Relaxed crystal structures

Ag5Se3 (P-1), relaxed in r2SCAN:
{"group": "P-1", "cell": {"a": 6.902, "b": 7.064, "c": 8.566, "alpha": 105.02, "beta": 90.09, "gamma": 119.85}, "sites": [["Ag", "2i", 0.0535, 0.1729, 0.301], ["Ag", "2i", 0.2235, 0.3235, 0.6409], ["Ag", "2i", 0.2278, 0.6679, 0.4819], ["Ag", "2i", 0.2976, 0.5631, 0.1359], ["Ag", "2i", 0.3186, 0.9678, 0.0957], ["Se", "2i", 0.1116, 0.6155, 0.8003], ["Se", "2i", 0.2966, 0.2129, 0.9121], ["Se", "2i", 0.3266, 0.0749, 0.4125]]}

Ag8Se (I4/mmm), relaxed in r2SCAN:
{"group": "I4/mmm", "cell": {"a": 8.942, "c": 4.008}, "sites": [["Ag", "8h", 0.3298, 0.3298, 0], ["Ag", "8i", 0.3368, 0, 0], ["Se", "2a", 0, 0, 0]]}
